Relaxed structures from a DFT study of the coincidence interface of B20 CoSi(001) with O-terminated α-quartz SiO2(0001)

They can include metastable forms and reference structures, such as a clean host or a free molecule. Learned potentials proposed many of the starting structures, and made any amorphous part.

A slab (Co64O84Si99), relaxed in r2SCAN with the first 21 atoms held:
247
Lattice="8.7644 0 0 -4.3822 17.5288 0 0 0 31.2705" pbc="T T F"
Si 1.695 1.97 24.104
Si 6.077 4.474 24.104
Si 1.695 6.979 24.104
Si 6.077 9.483 24.104
Si 1.695 11.987 24.104
Si -2.687 14.491 24.104
Si 1.695 16.995 24.104
O 1.939 0.484 24.743
O 6.322 2.988 24.743
O 1.939 5.492 24.743
O 6.322 7.996 24.743
O 1.939 10.5 24.743
O -2.443 13.004 24.743
O 1.939 15.508 24.743
O 5.561 0.484 25.271
O 1.179 2.988 25.271
O 5.561 5.492 25.271
O 1.179 7.996 25.271
O 5.561 10.5 25.271
O 1.179 13.004 25.271
O -3.204 15.508 25.271
Si 1.624 2.735 6.691
Si 6.01 2.732 6.72
Si 1.621 7.141 6.726
Si 6.006 7.133 6.738
Si -2.758 15.87 6.732
Co 0.814 0.545 6.752
Co 5.204 0.543 6.784
Co 5.2 4.946 6.772
Co 0.813 4.953 6.753
Co 0.814 9.336 6.806
Co 5.196 9.332 6.813
Si -2.758 11.503 6.77
Si 1.628 11.514 6.777
Co 0.819 13.696 6.819
Co 5.195 13.689 6.806
Si 1.631 15.875 6.759
Si 3.013 0.611 7.323
Si 7.396 0.609 7.346
Si 3.011 5.011 7.311
Si 7.392 5.006 7.335
Si -1.372 9.394 7.372
Si 3.009 9.396 7.364
Si -1.371 13.76 7.372
Si 3.009 13.757 7.384
Co -0.527 2.769 7.541
Co 3.859 2.769 7.539
Co -0.532 7.166 7.573
Co 3.851 7.162 7.572
Co -0.529 11.537 7.611
Co 3.853 11.538 7.624
Co -0.52 15.907 7.585
Co 3.853 15.909 7.593
Si 0.843 1.452 8.833
Co 1.729 3.689 8.798
Co 6.105 3.674 8.84
Si 0.849 5.85 8.839
Co -2.661 16.831 8.833
Si 5.228 1.456 8.861
Si 5.218 5.834 8.857
Co 1.732 8.07 8.861
Co 6.106 8.063 8.868
Si 0.845 10.232 8.899
Si 5.225 10.221 8.909
Co -2.648 12.44 8.894
Co 1.733 12.445 8.91
Si -3.544 14.597 8.881
Si 0.847 14.603 8.904
Co 1.735 16.829 8.879
Si -0.527 3.654 9.633
Si 3.845 3.668 9.638
Co 2.981 1.502 9.689
Co 7.357 1.522 9.731
Co -1.417 5.889 9.719
Co 2.97 5.916 9.729
Si -0.528 8.033 9.69
Si 3.857 8.039 9.684
Si -0.507 12.399 9.742
Si 3.843 12.423 9.737
Co -1.406 14.632 9.733
Si -0.536 16.821 9.681
Si 3.853 16.8 9.699
Co -1.399 10.277 9.791
Co 2.957 10.297 9.779
Co 2.965 14.672 9.783
Co 0.782 4.969 10.942
Co 0.769 0.604 10.973
Co 5.224 0.586 10.993
Si 1.673 2.817 10.992
Co 5.173 4.956 10.984
Co 0.788 9.343 10.996
Co 5.129 9.337 11.038
Co 0.828 13.717 11.029
Co 5.151 13.752 11.017
Si -2.716 15.988 11.028
Si 1.67 7.207 11.122
Si 6.047 7.191 11.073
Si -2.706 11.579 11.099
Si 6.058 2.797 11.164
Si 1.689 15.987 11.205
Si 1.683 11.55 11.309
Co -0.446 2.806 11.847
Co 3.902 2.821 11.827
Si 2.968 9.332 11.847
Co -0.52 15.984 11.838
Si 7.427 0.716 11.935
Si 3.043 5.011 11.883
Si 7.432 4.966 11.854
Co -0.448 7.175 11.919
Si -1.276 13.782 11.884
Si 3.168 0.716 11.951
Co 3.884 7.119 12.022
Si -1.264 9.419 11.964
Co -0.431 11.576 12.041
Co 3.934 11.597 11.968
Si 3.006 13.826 11.962
Co 3.957 15.94 11.952
Co 1.682 3.694 13.026
Co -2.594 16.939 13.036
Co 6.073 8.056 13.113
Co -2.684 12.478 13.112
Co 6.039 3.705 13.248
Si 0.955 1.529 13.327
Si 0.91 5.811 13.261
Si 5.243 5.802 13.268
Co 1.586 8.085 13.339
Co 0.907 14.843 13.279
Co 1.996 16.907 13.332
Si 5.246 10.198 13.383
Si -3.48 14.61 13.386
Co 4.994 1.36 13.497
Co 1.744 12.625 13.459
Co 2.92 10.292 13.78
Co -1.359 14.739 13.837
Co -1.431 5.873 13.861
Co 7.569 1.754 13.997
Co -1.38 10.148 14.021
Co 3.195 14.793 14.043
Si 3.669 3.221 14.071
Si 3.898 8.192 14.084
Si -0.442 16.923 14.11
Si -0.632 7.918 14.237
Si 3.989 12.483 14.191
Si 4.18 16.961 14.235
Si -0.716 12.515 14.257
Si -0.359 3.915 14.374
Si 1.495 9.411 15.21
Si 1.381 14.06 15.287
Si 5.708 1.604 15.45
O 3.385 3.688 15.614
O -0.895 6.842 15.582
O 4.119 7.679 15.627
O 0.039 10.011 15.719
O -0.928 16.548 15.665
O 4.357 12.331 15.799
O 0.049 4.381 15.935
O -1.148 12.189 15.855
O -4.216 17.058 15.856
O 7.255 1.421 15.974
O 2.843 14.377 16.062
O 0.367 14.429 16.485
O 2.272 9.214 16.626
Si -0.381 5.744 16.748
O 4.995 2.064 16.795
Si 8.338 0.593 16.93
Si -0.535 11.075 16.869
Si 3.854 13.383 16.942
Si 3.632 8.389 17.025
Si -0.341 15.802 16.996
Si 3.961 3.291 17.089
O 0.605 1.676 17.479
O 0.791 6.555 17.48
O 5.005 14.317 17.517
O 4.773 9.374 17.557
O 0.729 16.846 17.577
O 4.775 4.53 17.675
O 0.656 11.754 17.66
O 7.249 5.29 17.778
O -1.56 10.245 17.754
O -1.445 15.355 18.042
O 2.868 2.728 18.078
O 3.22 7.291 18.11
O 3.077 12.588 18.082
O 3.207 17.385 18.119
Si 5.961 9.655 18.636
Si 1.585 2.02 18.746
Si 6.042 4.691 18.691
Si 1.779 6.878 18.748
Si -2.719 14.634 18.734
Si 1.759 12.001 18.83
Si 1.784 17.029 18.811
O 6.357 3.247 19.343
O 1.955 0.624 19.439
O 6.348 8.28 19.37
O -2.353 13.236 19.428
O 1.974 5.505 19.523
O 2.069 10.583 19.487
O 1.931 15.606 19.511
O 1.221 8.096 19.646
O 5.692 0.714 19.728
O 5.515 10.782 19.67
O 0.966 3.081 19.777
O 5.672 5.763 19.8
O 1.206 13.102 19.847
O -3.323 15.688 19.773
Si 5.912 2.144 20.483
Si 5.914 7.189 20.519
Si 1.475 9.462 20.519
Si -2.889 12.125 20.51
Si 1.375 4.44 20.593
Si 1.446 14.514 20.617
Si -2.952 17.071 20.551
O 4.495 2.55 21.124
O 0.071 9.974 21.116
O 0.049 0.056 21.179
O 0.003 5.022 21.182
O 4.504 7.586 21.17
O 4.485 12.595 21.162
O 0.033 14.985 21.205
O -1.694 11.868 21.541
O 7.085 1.997 21.563
O 2.555 4.226 21.649
O -1.653 7.042 21.574
O 2.596 9.289 21.64
O -1.75 16.869 21.588
O 2.629 14.397 21.68
Si 8.146 1.019 22.319
Si 3.779 3.401 22.332
Si -0.62 6.023 22.314
Si -0.587 10.93 22.283
Si -0.618 15.97 22.337
Si 3.782 8.446 22.355
Si 3.786 13.476 22.351
O 0.566 1.927 22.91
O 4.915 4.37 22.928
O 0.589 6.908 22.891
O 4.913 9.425 22.938
O 0.582 11.86 22.885
O 4.944 14.43 22.919
O 0.559 16.903 22.904
O 7.402 0.081 23.38
O 3.1 2.431 23.413
O 7.39 5.104 23.383
O 3.093 7.479 23.429
O -1.335 10.017 23.365
O 3.077 12.509 23.411
O -1.321 15.046 23.434

A slab (Co66O84Si101), relaxed in r2SCAN with the first 21 atoms held:
251
Lattice="8.7644 0 0 -4.3822 17.5288 0 0 0 31.2705" pbc="T T F"
Si 1.695 1.97 24.104
Si 6.077 4.474 24.104
Si 1.695 6.979 24.104
Si 6.077 9.483 24.104
Si 1.695 11.987 24.104
Si -2.687 14.491 24.104
Si 1.695 16.995 24.104
O 1.939 0.484 24.743
O 6.322 2.988 24.743
O 1.939 5.492 24.743
O 6.322 7.996 24.743
O 1.939 10.5 24.743
O -2.443 13.004 24.743
O 1.939 15.508 24.743
O 5.561 0.484 25.271
O 1.179 2.988 25.271
O 5.561 5.492 25.271
O 1.179 7.996 25.271
O 5.561 10.5 25.271
O 1.179 13.004 25.271
O -3.204 15.508 25.271
Si 1.658 2.895 6.518
Si 6.044 2.887 6.531
Si 1.661 7.297 6.538
Si 6.043 7.294 6.533
Co 0.843 0.709 6.579
Co 5.233 0.701 6.6
Co 0.853 5.109 6.567
Co 5.238 5.102 6.571
Co 0.852 9.496 6.606
Co 5.23 9.496 6.596
Si -2.727 11.675 6.559
Si 1.662 11.678 6.577
Co 0.848 13.866 6.631
Co 5.222 13.867 6.612
Si -2.731 16.042 6.56
Si 1.657 16.041 6.583
Si 3.041 0.77 7.149
Si 3.049 5.167 7.127
Si 7.431 5.167 7.14
Si 7.423 0.771 7.172
Si -1.337 9.554 7.16
Si 3.046 9.556 7.164
Si -1.344 13.929 7.174
Si 3.038 13.927 7.192
Co -0.492 2.93 7.36
Co 3.891 2.928 7.35
Co -0.492 7.324 7.37
Co 3.89 7.323 7.372
Co -0.494 11.703 7.398
Co 3.885 11.706 7.416
Co -0.497 16.073 7.414
Co 3.879 16.075 7.421
Co 6.14 3.838 8.646
Co 1.753 3.852 8.629
Si 0.871 1.617 8.663
Si 5.25 1.608 8.676
Si 0.876 6.007 8.66
Si 5.256 5.998 8.655
Co 1.764 8.231 8.667
Co 6.133 8.229 8.659
Si 0.875 10.39 8.702
Si 5.251 10.38 8.694
Co -2.637 12.613 8.681
Co 1.761 12.609 8.713
Si -3.521 14.764 8.706
Si 0.873 14.767 8.72
Co -2.641 16.997 8.667
Co 1.752 16.986 8.71
Si 3.884 3.825 9.439
Co 3.006 1.658 9.509
Co 7.393 1.673 9.531
Si -0.489 3.826 9.458
Co -1.38 6.052 9.518
Co 3.007 6.066 9.526
Si -0.492 8.21 9.476
Si 3.893 8.204 9.486
Si -0.499 12.584 9.505
Si 3.879 12.597 9.526
Si -0.515 16.976 9.518
Si 3.877 16.968 9.527
Co -1.376 10.424 9.55
Co 3.004 10.442 9.564
Co -1.388 14.804 9.556
Co 2.992 14.832 9.6
Co 5.226 0.748 10.829
Co 0.807 0.777 10.816
Si 1.719 2.982 10.847
Co 0.841 5.136 10.804
Co 5.207 5.132 10.797
Co 0.831 9.505 10.819
Co 0.84 13.872 10.838
Si 6.074 2.95 10.875
Si 1.723 7.384 10.925
Si 6.078 7.379 10.878
Co 5.19 9.507 10.851
Si -2.681 11.75 10.865
Co 5.192 13.913 10.865
Si -2.697 16.163 10.873
Si 1.727 11.711 11.034
Si 1.689 16.131 11.037
Co 3.918 2.955 11.611
Si 3.058 5.165 11.644
Si 7.434 0.869 11.74
Co -0.401 2.964 11.686
Si 7.461 5.196 11.657
Co -0.443 7.33 11.664
Si 3.037 9.528 11.683
Si -1.286 9.61 11.737
Co -0.427 11.73 11.689
Co 3.973 11.754 11.743
Si -1.271 13.995 11.731
Co -0.527 16.127 11.695
Si 3.154 0.847 11.767
Co 3.942 7.323 11.752
Si 3.016 14 11.763
Co 3.963 16.123 11.765
Co 6.163 3.845 12.914
Co -2.581 17.069 12.928
Co 1.746 3.864 13.03
Co 6.075 8.241 12.998
Co -2.642 12.632 12.979
Si 5.263 5.907 13.084
Si 0.897 6.085 13.123
Co 0.878 14.939 13.124
Co 1.968 17.079 13.138
Si 0.939 1.647 13.164
Co 1.8 8.235 13.189
Si 5.266 10.368 13.2
Si -3.493 14.84 13.184
Co 1.871 12.696 13.255
Co 4.914 1.509 13.392
Co 2.975 10.517 13.642
Si 4.007 3.734 13.678
Si -0.439 3.95 13.741
Si -0.457 8.294 13.697
Si -0.334 12.707 13.651
Co 7.53 1.831 13.821
Co 3.064 5.951 13.823
Co -1.27 6.117 13.844
Co -1.319 10.478 13.826
Co 3.187 14.943 13.842
Si 4.006 12.637 13.919
Si -0.343 16.909 13.936
Si 3.927 8.34 13.996
Co -1.488 14.67 14.021
Si 4.133 17.12 14.1
Co 5.5 6.797 15.035
Si 1.44 9.783 15.053
Si 1.387 14.137 15.079
Si 1.938 4.602 15.209
Si -2.415 12.954 15.158
Si 5.635 1.73 15.331
O -0.927 16.257 15.42
O -0.076 10.357 15.573
O 4.641 12.74 15.647
O -1.529 6.346 15.743
O 4.186 8.074 15.678
O 4.449 17.222 15.742
O 7.201 1.653 15.863
O 2.836 14.478 15.897
O 2.934 3.668 16.078
O 0.638 4.84 16.168
O -1.776 12.164 16.413
O 0.412 14.268 16.384
O 2.124 9.433 16.507
O 4.83 2.012 16.676
Si 8.244 0.753 16.825
Si -0.521 5.767 16.888
Si -0.782 10.992 16.948
Si 3.73 13.509 16.87
Si -0.388 15.616 16.852
Si 3.413 8.593 17.047
Si 3.881 3.181 17.292
O 0.587 1.736 17.452
O 0.58 16.717 17.502
O 4.817 4.405 17.726
O 0.277 6.94 17.652
O -1.661 9.869 17.662
O 2.846 12.452 17.667
O 4.765 14.352 17.703
O 4.5 9.465 17.822
O 0.356 11.65 17.821
O -1.564 15.159 17.82
O 7.407 4.856 17.908
O 2.885 7.325 17.868
O 7.401 0.012 17.957
O 2.979 2.514 18.402
Si 1.526 6.971 18.715
Si 5.882 9.508 18.692
Si 1.665 11.961 18.718
Si -2.747 14.534 18.741
Si 1.677 16.994 18.694
Si 1.515 1.951 18.802
Si 6.085 4.479 18.77
O 1.755 5.507 19.325
O 6.21 8.07 19.311
O -2.367 13.099 19.337
O 1.743 0.504 19.422
O 6.297 3.014 19.375
O 2.094 10.6 19.436
O 1.999 15.587 19.381
O 5.52 0.56 19.72
O 1.299 13.132 19.73
O 0.898 3.052 19.787
O 1.233 8.134 19.768
O 5.693 10.644 19.786
O 5.714 5.58 19.856
O -3.19 15.545 19.878
Si 5.843 1.945 20.526
Si 1.355 4.447 20.516
Si 5.871 7.041 20.541
Si 1.514 9.534 20.548
Si -2.85 12.068 20.526
Si 1.515 14.53 20.532
Si -2.944 16.97 20.613
O 0.112 10.057 21.13
O 4.506 12.549 21.132
O 0.106 14.994 21.145
O 4.484 2.433 21.209
O 0.032 5.006 21.218
O 4.469 7.475 21.188
O -4.316 17.389 21.307
O 7.072 1.782 21.53
O 2.647 4.268 21.454
O -1.664 6.997 21.566
O 2.673 9.354 21.625
O -1.667 11.947 21.586
O 2.695 14.394 21.592
O -1.663 16.894 21.561
Si 3.779 3.43 22.297
Si -0.611 6.012 22.331
Si 3.799 8.427 22.345
Si -0.582 10.971 22.311
Si 3.806 13.453 22.318
Si -0.569 15.946 22.309
Si 8.174 0.92 22.359
O 0.572 1.89 22.89
O 4.93 4.383 22.896
O 0.582 6.923 22.895
O 4.954 9.387 22.902
O 0.578 11.905 22.901
O 4.956 14.402 22.904
O 0.604 16.887 22.874
O 3.045 2.535 23.398
O 7.403 5.092 23.398
O 3.08 7.497 23.423
O -1.334 10.031 23.363
O 3.065 12.51 23.375
O -1.322 15.032 23.382
O 7.448 0.055 23.481

A slab (Co67O84Si102), relaxed in r2SCAN with the first 21 atoms held:
253
Lattice="8.7644 0 0 -4.3822 17.5288 0 0 0 31.2705" pbc="T T F"
Si 1.695 1.97 24.104
Si 6.077 4.474 24.104
Si 1.695 6.979 24.104
Si 6.077 9.483 24.104
Si 1.695 11.987 24.104
Si -2.687 14.491 24.104
Si 1.695 16.995 24.104
O 1.939 0.484 24.743
O 6.322 2.988 24.743
O 1.939 5.492 24.743
O 6.322 7.996 24.743
O 1.939 10.5 24.743
O -2.443 13.004 24.743
O 1.939 15.508 24.743
O 5.561 0.484 25.271
O 1.179 2.988 25.271
O 5.561 5.492 25.271
O 1.179 7.996 25.271
O 5.561 10.5 25.271
O 1.179 13.004 25.271
O -3.204 15.508 25.271
Si 1.818 3.045 6.507
Si 6.204 3.045 6.499
Si 6.193 7.453 6.548
Si -2.551 16.173 6.548
Si 1.834 16.171 6.544
Co 1.02 0.849 6.563
Co 5.404 0.848 6.561
Co 1.007 5.265 6.567
Co 5.388 5.265 6.564
Si 1.811 7.45 6.551
Co 1.006 9.641 6.623
Co 5.387 9.644 6.619
Si -2.559 11.813 6.586
Si 1.824 11.811 6.589
Co -3.363 13.997 6.619
Co 1.022 13.994 6.623
Si 3.214 0.911 7.132
Si 7.599 0.913 7.133
Si -1.179 5.325 7.128
Si 3.201 5.324 7.129
Si -1.183 9.702 7.189
Si 3.201 9.703 7.19
Si -1.169 14.059 7.189
Si 3.215 14.06 7.192
Co -0.332 3.079 7.336
Co 4.05 3.082 7.328
Co -0.343 7.479 7.388
Co 4.037 7.48 7.39
Co -0.331 11.84 7.429
Co 4.051 11.842 7.429
Co -0.319 16.206 7.38
Co 4.061 16.207 7.383
Si 1.031 1.757 8.64
Si 5.419 1.76 8.629
Co 1.897 3.995 8.622
Co 6.29 3.997 8.613
Si 1.02 6.152 8.665
Si 5.401 6.158 8.655
Co 1.901 8.377 8.686
Co 6.279 8.38 8.685
Si 1.027 10.528 8.725
Si 5.414 10.53 8.725
Co 1.926 12.749 8.718
Co -2.462 12.751 8.713
Si -3.338 14.9 8.705
Si 1.051 14.903 8.704
Co -2.464 17.129 8.66
Co 1.931 17.131 8.655
Si -0.336 3.974 9.439
Si 4.03 3.984 9.415
Co 3.165 1.816 9.489
Co 7.561 1.811 9.505
Co -1.235 6.207 9.518
Co 3.145 6.222 9.542
Si -0.352 8.357 9.506
Si 4.034 8.353 9.516
Si -0.329 12.726 9.537
Si 4.06 12.721 9.544
Si -0.325 17.112 9.462
Si 4.066 17.103 9.483
Co -1.224 10.583 9.598
Co 3.162 10.583 9.588
Co -1.202 14.955 9.567
Co 3.194 14.957 9.58
Co 0.987 0.897 10.804
Co 5.39 0.914 10.78
Si 1.845 3.133 10.837
Si 6.246 3.159 10.786
Co 0.981 5.282 10.815
Co 5.32 5.293 10.781
Si 1.841 7.531 10.914
Si 6.212 7.524 10.899
Co 0.956 9.662 10.872
Co 5.321 9.663 10.876
Co -3.386 14.047 10.877
Co 1.008 14.051 10.861
Si -2.527 16.273 10.89
Si 1.913 16.316 10.873
Si -2.523 11.892 10.955
Si 1.873 11.887 10.956
Si 3.23 0.958 11.623
Co 4.067 3.13 11.628
Si -1.167 5.358 11.631
Si 7.662 0.979 11.686
Co -0.271 3.094 11.689
Si 3.192 5.351 11.678
Co -0.313 7.523 11.73
Si 3.193 9.724 11.747
Co -0.254 16.265 11.689
Co 4.076 7.497 11.822
Si -1.167 9.721 11.783
Co -0.277 11.853 11.772
Co 4.122 11.851 11.81
Si -1.137 14.133 11.751
Si 3.29 14.103 11.764
Co 4.133 16.234 11.801
Si 5.484 1.874 12.933
Co 6.248 4.027 12.87
Co 1.847 8.377 13.033
Co 6.225 8.396 12.989
Co -2.435 12.815 13.044
Si 1.154 15.028 12.979
Co -2.438 17.173 12.96
Co 2.022 17.231 12.999
Co 1.857 4.021 13.058
Si 5.39 6.142 13.129
Si 0.986 6.204 13.076
Co 2.014 12.783 13.05
Si 1.023 1.756 13.205
Si 0.992 10.478 13.263
Si 5.391 10.525 13.305
Si -3.296 14.956 13.309
Co 3.228 1.89 13.746
Si 4.117 4.023 13.739
Co -1.228 6.182 13.74
Si -0.386 4.066 13.772
Si -0.198 12.727 13.833
Si -0.195 17.229 13.754
Co 7.618 1.954 13.879
Co 3.114 6.146 13.865
Co 3.137 10.667 13.899
Co 3.212 14.995 13.948
Co -1.032 15.102 13.946
Si 3.983 8.539 14.014
Co -1.177 10.6 13.957
Si -0.5 8.337 14.132
Si 4.181 12.731 14.078
Si 4.154 17.162 14.075
Co 5.445 1.192 14.991
Co 1.015 14.232 14.96
Si 1.986 4.777 15.226
O -0.785 7.201 15.489
O 4.148 7.759 15.489
Si 3.277 1.04 15.697
O 7.156 1.686 15.722
O 4.616 12.853 15.709
O -4.277 17.29 15.698
O -1.441 11.296 15.845
Co -1.028 13.145 15.827
O 2.667 14.599 15.87
O -0.51 14.986 15.875
Si 2.507 10.652 16.038
O 0.642 5.071 16.101
O 2.916 4.04 16.305
O 0.962 10.237 16.401
O 4.431 1.88 16.597
O -1.625 17.321 16.566
Si 8.138 0.813 16.716
Si 3.567 13.562 16.72
Si -0.341 6.204 16.753
Si -0.428 10.797 17.008
Si 4.028 8.279 17.057
O 3.357 9.746 17.068
O 2.564 12.249 17.214
Si -0.885 15.995 17.152
Si 3.832 3.243 17.354
O 0.457 1.764 17.484
O 7.276 5.387 17.547
O 4.967 4.257 17.749
O 0.514 7.139 17.714
O 5.478 8.507 17.69
O 2.875 17.485 17.745
O 3.141 7.198 17.84
O 0.01 12.206 17.756
O -1.933 15.074 17.904
O 0.432 16.469 17.909
O -1.072 9.779 18.034
O 4.311 14.199 17.972
O 2.871 2.559 18.41
Si 6.229 4.747 18.65
Si 1.454 12.251 18.558
Si 1.78 7.041 18.731
Si 1.41 1.974 18.819
Si 6.34 9.321 18.81
Si 1.65 17.178 18.755
Si -3.101 14.468 18.853
O 1.554 13.651 19.274
O 1.649 0.512 19.429
O 5.574 1.035 19.409
O 1.814 5.574 19.38
O 1.74 10.938 19.407
O -2.543 13.073 19.381
O 6.66 3.425 19.464
O 5.588 10.585 19.474
O 5.734 5.88 19.651
O 1.595 8.291 19.698
O 0.863 3.105 19.814
O 2.125 16.114 19.843
O -2.017 8.266 19.921
O -3.422 15.544 19.967
Si 5.987 2.257 20.42
Si -2.905 11.886 20.443
Si 1.344 4.501 20.534
Si 1.585 9.689 20.504
Si 1.646 14.727 20.529
Si -2.979 16.959 20.628
Si 5.919 7.105 20.699
O 4.593 2.687 21.09
O 4.44 7.592 21.105
O 0.002 5.073 21.192
O 0.186 9.887 21.24
O 4.517 12.305 21.215
O 0.187 14.895 21.181
O -1.633 11.707 21.392
O -1.598 16.804 21.422
O -4.256 17.429 21.434
O 7.108 1.82 21.466
O 2.604 4.313 21.508
O 2.829 9.641 21.506
O 2.78 14.239 21.513
O 6.854 6.741 21.925
Si 3.784 3.478 22.284
Si 3.779 8.55 22.272
Si -0.551 10.89 22.305
Si 3.86 13.333 22.316
Si -0.541 15.897 22.278
Si 8.163 0.99 22.381
Si -0.628 5.906 22.445
O 0.538 1.974 22.926
O 4.913 4.439 22.925
O 4.983 9.407 22.887
O 0.575 11.889 22.878
O 4.992 14.321 22.872
O 0.61 16.858 22.86
O 0.524 6.885 22.953
O 3.055 2.489 23.321
O 2.968 7.62 23.29
O -1.319 10.034 23.407
O 3.08 12.49 23.418
O -1.334 15.037 23.363
O 7.41 0.13 23.486
O 7.526 4.879 23.503
